Relaxed point defects in Ti2GeSi (P21/m)

Each is one defect in a periodic cell, named by the atoms that it adds and removes. Nearby atoms may have rearranged, and its site needn't be the most stable one. Unless it was free, the lattice is the bulk crystal's, which may come from another functional.

Zn in place of one Ti atom (Ge16Si16Ti31Zn), relaxed in r2SCAN:
64
Lattice="5.0237 -7.3502 6.6156 -10.0475 0 -13.2312 0.0325 0 -13.2468" pbc="T T T"
Ge -9.226 -0.871 -23.53
Si -8.219 -0.925 -20.126
Si -6.782 -2.756 -19.565
Zn -4.516 -6.431 -19.133
Ti -4.349 -2.752 -18.738
Ti -6.82 -4.605 -17.787
Ti -6.819 -0.928 -17.774
Ge -4.202 -4.642 -16.914
Ge -9.215 -0.926 -16.87
Ge -4.181 -0.918 -16.869
Ge -5.786 -2.773 -16.207
Ti -3.167 -6.431 -15.273
Ti -3.162 -2.759 -15.304
Ti -5.627 -4.603 -14.325
Ti -5.65 -0.922 -14.346
Si -3.195 -4.588 -13.511
Si -8.23 -0.95 -13.518
Si -3.217 -0.938 -13.528
Si -1.772 -6.431 -12.945
Si -6.801 -2.771 -12.947
Si -1.759 -2.756 -12.95
Ti -4.368 -6.431 -12.122
Ti 0.668 -6.431 -12.121
Ti -4.371 -2.756 -12.122
Ti 0.675 -2.76 -12.122
Ti -6.843 -4.584 -11.151
Ti -1.795 -4.585 -11.159
Ti -6.844 -0.93 -11.165
Ti -1.796 -0.908 -11.172
Ge -4.191 -4.586 -10.255
Ge 0.843 -4.595 -10.253
Ge -4.193 -0.904 -10.265
Ge -0.802 -6.431 -9.585
Ge -5.824 -2.743 -9.59
Ge -0.763 -2.739 -9.591
Ti -3.199 -6.431 -8.681
Ti 1.852 -6.431 -8.686
Ti 1.862 -2.754 -8.688
Ti -3.163 -2.731 -8.697
Ti -5.664 -4.579 -7.747
Ti -0.626 -4.591 -7.73
Ti -5.649 -0.913 -7.715
Ti -0.603 -0.909 -7.71
Si -3.206 -4.562 -6.902
Si 1.806 -4.575 -6.912
Si -3.212 -0.916 -6.89
Si 3.164 -6.431 -6.367
Si -1.774 -6.431 -6.335
Si -1.777 -2.742 -6.332
Ti 0.64 -6.431 -5.531
Ti 0.652 -2.757 -5.506
Ti -1.82 -4.583 -4.549
Ti -1.819 -0.929 -4.535
Ge 0.831 -4.609 -3.649
Ge -0.823 -6.431 -2.97
Ge 4.213 -6.431 -2.958
Ge -0.8 -2.77 -2.974
Ti 1.832 -6.431 -2.05
Ti 1.86 -2.782 -2.081
Ti -0.625 -4.6 -1.099
Ti -0.64 -0.934 -1.131
Si 1.811 -4.597 -0.275
Si 3.238 -6.431 0.303
Ge 4.215 -6.431 3.637

Zn in place of one Ge atom (Ge15Si16Ti32Zn), relaxed in r2SCAN:
64
Lattice="5.0237 -7.3502 6.6156 -10.0475 0 -13.2312 0.0325 0 -13.2468" pbc="T T T"
Ge -9.216 -0.917 -23.501
Si -8.228 -0.921 -20.14
Si -6.792 -2.757 -19.572
Ti -4.359 -6.431 -18.757
Ti -4.358 -2.759 -18.757
Ti -6.854 -4.589 -17.78
Ti -6.83 -0.914 -17.79
Ge -4.193 -4.595 -16.886
Ge -9.222 -0.921 -16.876
Ge -4.18 -0.92 -16.886
Ge -5.816 -2.755 -16.217
Ti -3.183 -6.431 -15.316
Ti -3.164 -2.764 -15.319
Ti -5.639 -4.598 -14.347
Ti -5.639 -0.914 -14.348
Si -3.205 -4.592 -13.524
Si -8.235 -0.916 -13.52
Si -3.199 -0.922 -13.533
Si -1.763 -6.431 -12.989
Si -6.808 -2.757 -12.952
Si -1.768 -2.756 -12.956
Ti -4.372 -6.431 -12.126
Ti 0.666 -6.431 -12.144
Ti 0.666 -2.753 -12.141
Ti -4.372 -2.744 -12.122
Ti -6.841 -4.595 -11.162
Ti -1.806 -4.599 -11.175
Ti -6.859 -0.938 -11.166
Ti -1.83 -0.923 -11.165
Ge -4.198 -4.592 -10.26
Ge 0.844 -4.593 -10.271
Ge -4.252 -0.873 -10.233
Ge -0.788 -6.431 -9.606
Ge -5.827 -2.754 -9.596
Ge -0.792 -2.757 -9.602
Ti -3.181 -6.431 -8.694
Ti 1.859 -6.431 -8.701
Ti -3.187 -2.75 -8.696
Ti 1.859 -2.749 -8.703
Ti -5.651 -4.594 -7.724
Ti -0.615 -4.599 -7.733
Ti -5.652 -0.934 -7.716
Ti -0.615 -0.915 -7.732
Si -3.211 -4.597 -6.905
Si 1.824 -4.591 -6.917
Si -3.215 -0.921 -6.903
Si -1.777 -6.431 -6.303
Si 3.253 -6.431 -6.341
Si -1.785 -2.756 -6.336
Ti 0.665 -6.431 -5.542
Ti 0.652 -2.768 -5.506
Ti -1.835 -4.575 -4.55
Ti -1.817 -0.918 -4.547
Ge 0.772 -4.64 -3.617
Zn -0.795 -6.431 -3.002
Ge 4.232 -6.431 -2.994
Ge -0.803 -2.759 -2.98
Ti 1.864 -6.431 -2.067
Ti 1.837 -2.762 -2.081
Ti -0.628 -4.578 -1.1
Ti -0.627 -0.919 -1.109
Si 1.809 -4.592 -0.287
Si 3.239 -6.431 0.282
Ge 4.22 -6.431 3.64

Zn in place of one Si atom (Ge16Si15Ti32Zn), relaxed in r2SCAN:
64
Lattice="5.0237 -7.3502 6.6156 -10.0475 0 -13.2312 0.0325 0 -13.2468" pbc="T T T"
Ge -9.208 -0.918 -23.506
Si -8.229 -0.918 -20.141
Si -6.794 -2.752 -19.578
Ti -4.356 -2.756 -18.759
Ti -4.404 -6.431 -18.747
Ti -6.829 -4.599 -17.793
Ti -6.827 -0.91 -17.783
Ge -4.185 -4.595 -16.89
Ge -9.228 -0.923 -16.888
Ge -4.191 -0.913 -16.888
Ge -5.82 -2.765 -16.227
Ti -3.171 -6.431 -15.32
Ti -3.176 -2.755 -15.317
Ti -5.614 -0.962 -14.366
Ti -5.643 -4.598 -14.346
Si -3.205 -4.595 -13.525
Si -8.22 -0.893 -13.506
Si -3.195 -0.921 -13.526
Si -1.774 -6.431 -12.963
Si -6.816 -2.754 -12.954
Si -1.77 -2.761 -12.962
Ti -4.383 -6.431 -12.135
Ti 0.661 -6.431 -12.145
Ti 0.668 -2.756 -12.143
Ti -4.381 -2.749 -12.135
Ti -6.851 -4.594 -11.168
Ti -1.804 -4.603 -11.167
Ti -1.806 -0.913 -11.178
Ti -6.846 -0.964 -11.131
Ge -4.204 -4.59 -10.273
Ge 0.833 -4.599 -10.272
Ge -4.196 -0.927 -10.254
Ge -0.809 -6.431 -9.551
Ge -5.833 -2.766 -9.577
Ge -0.796 -2.748 -9.611
Ti -3.22 -6.431 -8.729
Ti 1.848 -6.431 -8.696
Ti -3.185 -2.765 -8.686
Ti 1.847 -2.757 -8.701
Ti -0.59 -4.551 -7.75
Ti -5.648 -4.596 -7.721
Ti -5.655 -0.912 -7.727
Ti -0.62 -0.915 -7.731
Si -3.196 -4.62 -6.891
Si 1.829 -4.591 -6.91
Si -3.219 -0.92 -6.905
Si 3.249 -6.431 -6.354
Zn -1.758 -6.431 -6.329
Si -1.792 -2.758 -6.339
Ti 0.709 -6.431 -5.488
Ti 0.643 -2.764 -5.519
Ti -1.827 -0.919 -4.552
Ti -1.822 -4.549 -4.515
Ge 0.828 -4.586 -3.638
Ge -0.817 -6.431 -3.01
Ge 4.227 -6.431 -2.985
Ge -0.81 -2.746 -2.962
Ti 1.836 -6.431 -2.073
Ti 1.839 -2.748 -2.071
Ti -0.631 -4.601 -1.112
Ti -0.624 -0.917 -1.105
Si 1.804 -4.592 -0.29
Si 3.23 -6.431 0.28
Ge 4.206 -6.431 3.637

Mn in place of one Ti atom (Ge16MnSi16Ti31, net moment 3.3 μB), relaxed in r2SCAN:
64
Lattice="5.0237 -7.3502 6.6156 -10.0475 0 -13.2312 0.0325 0 -13.2468" pbc="T T T"
Ge -9.189 -0.901 -23.476
Si -8.223 -0.92 -20.158
Si -6.803 -2.761 -19.572
Ti -4.365 -6.431 -18.774
Ti -4.366 -2.751 -18.761
Ti -6.816 -4.605 -17.782
Ti -6.834 -0.916 -17.79
Ge -4.165 -4.611 -16.861
Ge -9.227 -0.922 -16.881
Ge -4.184 -0.915 -16.891
Ge -5.807 -2.757 -16.222
Mn -3.174 -6.431 -15.251
Ti -3.17 -2.738 -15.31
Ti -5.64 -4.592 -14.35
Ti -5.636 -0.921 -14.346
Si -3.199 -4.593 -13.543
Si -8.243 -0.922 -13.526
Si -3.202 -0.915 -13.518
Si -1.764 -6.431 -12.956
Si -6.813 -2.757 -12.954
Si -1.779 -2.752 -12.956
Ti -4.382 -6.431 -12.131
Ti 0.664 -6.431 -12.144
Ti -4.379 -2.75 -12.128
Ti 0.658 -2.761 -12.145
Ti -6.845 -4.594 -11.169
Ti -1.81 -4.596 -11.175
Ti -6.843 -0.914 -11.173
Ti -1.793 -0.908 -11.166
Ge -4.203 -4.591 -10.265
Ge 0.84 -4.597 -10.275
Ge -4.198 -0.911 -10.262
Ge -0.794 -6.431 -9.599
Ge -5.837 -2.754 -9.593
Ge -0.784 -2.756 -9.607
Ti -3.189 -6.431 -8.699
Ti 1.85 -6.431 -8.691
Ti -3.181 -2.752 -8.696
Ti 1.854 -2.775 -8.695
Ti -5.657 -4.593 -7.722
Ti -0.613 -4.592 -7.731
Ti -5.651 -0.925 -7.72
Ti -0.616 -0.921 -7.734
Si -3.219 -4.59 -6.91
Si 1.821 -4.598 -6.903
Si -3.218 -0.918 -6.905
Si -1.794 -6.431 -6.343
Si 3.251 -6.431 -6.344
Si -1.789 -2.756 -6.339
Ti 0.648 -6.431 -5.518
Ti 0.645 -2.763 -5.512
Ti -1.82 -4.598 -4.558
Ti -1.822 -0.918 -4.553
Ge 0.826 -4.601 -3.646
Ge -0.838 -6.431 -2.968
Ge 4.236 -6.431 -2.98
Ge -0.813 -2.759 -2.978
Ti 1.837 -6.431 -2.078
Ti 1.843 -2.761 -2.08
Ti -0.627 -4.587 -1.104
Ti -0.633 -0.92 -1.107
Si 1.806 -4.595 -0.29
Si 3.236 -6.431 0.278
Ge 4.21 -6.431 3.64

Mn in place of one Ge atom (Ge15MnSi16Ti32, net moment 2.6 μB), relaxed in r2SCAN:
64
Lattice="5.0237 -7.3502 6.6156 -10.0475 0 -13.2312 0.0325 0 -13.2468" pbc="T T T"
Ge -9.229 -0.923 -23.5
Si -8.226 -0.92 -20.148
Si -6.793 -2.757 -19.578
Ti -4.364 -6.431 -18.751
Ti -4.365 -2.755 -18.756
Ti -6.855 -4.58 -17.778
Ti -6.827 -0.903 -17.8
Ge -4.206 -4.59 -16.884
Ge -9.219 -0.909 -16.876
Ge -4.18 -0.915 -16.886
Ge -5.821 -2.743 -16.215
Ti -3.147 -6.431 -15.355
Ti -3.168 -2.755 -15.317
Ti -5.64 -4.591 -14.351
Ti -5.64 -0.909 -14.34
Si -3.202 -4.592 -13.532
Si -8.234 -0.908 -13.506
Si -3.201 -0.924 -13.524
Si -1.754 -6.431 -13.015
Si -1.769 -2.756 -12.962
Si -6.809 -2.754 -12.944
Ti -4.369 -6.431 -12.138
Ti 0.671 -6.431 -12.142
Ti -4.37 -2.757 -12.122
Ti 0.659 -2.757 -12.14
Ti -6.843 -4.606 -11.166
Ti -1.804 -4.61 -11.184
Ti -1.831 -0.933 -11.162
Ti -6.853 -0.941 -11.133
Ge -4.195 -4.604 -10.26
Ge 0.843 -4.598 -10.271
Ge -4.255 -0.891 -10.226
Ge -0.79 -6.431 -9.602
Ge -5.828 -2.784 -9.598
Ge -0.797 -2.769 -9.599
Ti -3.178 -6.431 -8.685
Ti 1.854 -6.431 -8.688
Ti -3.186 -2.765 -8.688
Ti 1.856 -2.757 -8.701
Ti -5.649 -0.943 -7.755
Ti -5.648 -4.604 -7.72
Ti -0.616 -4.603 -7.725
Ti -0.616 -0.922 -7.735
Si -3.21 -4.604 -6.891
Si 1.823 -4.589 -6.909
Si -3.213 -0.924 -6.906
Si -1.772 -6.431 -6.281
Si 3.25 -6.431 -6.33
Si -1.785 -2.759 -6.329
Ti 0.67 -6.431 -5.517
Ti 0.654 -2.755 -5.507
Ti -1.82 -0.907 -4.551
Ti -1.83 -4.572 -4.518
Ge 0.768 -4.622 -3.61
Mn -0.765 -6.431 -3.032
Ge 4.217 -6.431 -3.001
Ge -0.804 -2.729 -2.982
Ti 1.835 -6.431 -2.082
Ti 1.838 -2.747 -2.072
Ti -0.626 -4.57 -1.139
Ti -0.624 -0.909 -1.104
Si 1.811 -4.589 -0.291
Si 3.241 -6.431 0.272
Ge 4.216 -6.431 3.643

Mn in place of one Si atom (Ge16MnSi15Ti32, net moment 2.1 μB), relaxed in r2SCAN:
64
Lattice="5.0237 -7.3502 6.6156 -10.0475 0 -13.2312 0.0325 0 -13.2468" pbc="T T T"
Ge -9.2 -0.916 -23.51
Si -8.221 -0.914 -20.135
Si -6.787 -2.746 -19.571
Ti -4.358 -6.429 -18.765
Ti -4.353 -2.745 -18.752
Ti -6.825 -4.596 -17.791
Ti -6.826 -0.905 -17.775
Ge -4.176 -4.592 -16.895
Ge -9.226 -0.924 -16.877
Ge -4.19 -0.906 -16.876
Ge -5.815 -2.764 -16.224
Ti -3.169 -6.429 -15.307
Ti -3.169 -2.756 -15.31
Ti -5.633 -4.602 -14.347
Ti -5.625 -0.964 -14.339
Si -3.197 -4.594 -13.519
Si -8.213 -0.907 -13.503
Si -3.185 -0.92 -13.521
Si -1.769 -6.429 -12.952
Si -1.764 -2.762 -12.955
Si -6.813 -2.779 -12.95
Ti -4.375 -6.429 -12.128
Ti 0.663 -6.429 -12.136
Ti -4.374 -2.755 -12.127
Ti 0.67 -2.763 -12.137
Ti -6.852 -4.599 -11.158
Ti -1.803 -4.603 -11.159
Ti -6.838 -0.913 -11.189
Ti -1.801 -0.912 -11.176
Ge -4.202 -4.584 -10.261
Ge 0.833 -4.602 -10.261
Ge -4.195 -0.92 -10.258
Ge -5.835 -2.751 -9.592
Ge -0.791 -2.744 -9.608
Ge -0.813 -6.429 -9.524
Ti -3.224 -6.429 -8.692
Ti 1.858 -6.429 -8.696
Ti 1.854 -2.752 -8.695
Ti -3.181 -2.747 -8.685
Ti -5.645 -4.584 -7.722
Ti -0.602 -4.544 -7.724
Ti -5.652 -0.908 -7.721
Ti -0.609 -0.906 -7.731
Si -3.189 -4.601 -6.887
Si 1.839 -4.589 -6.905
Si -3.217 -0.907 -6.9
Mn -1.756 -6.429 -6.41
Si 3.269 -6.429 -6.358
Si -1.79 -2.73 -6.334
Ti 0.664 -6.429 -5.511
Ti 0.65 -2.754 -5.512
Ti -1.814 -4.596 -4.573
Ti -1.828 -0.909 -4.543
Ge 0.829 -4.588 -3.642
Ge -0.814 -6.429 -3
Ge 4.233 -6.429 -2.989
Ge -0.811 -2.757 -2.977
Ti 1.842 -6.429 -2.075
Ti 1.843 -2.761 -2.069
Ti -0.628 -4.6 -1.106
Ti -0.622 -0.925 -1.107
Si 1.806 -4.601 -0.285
Si 3.241 -6.429 0.285
Ge 4.213 -6.429 3.649
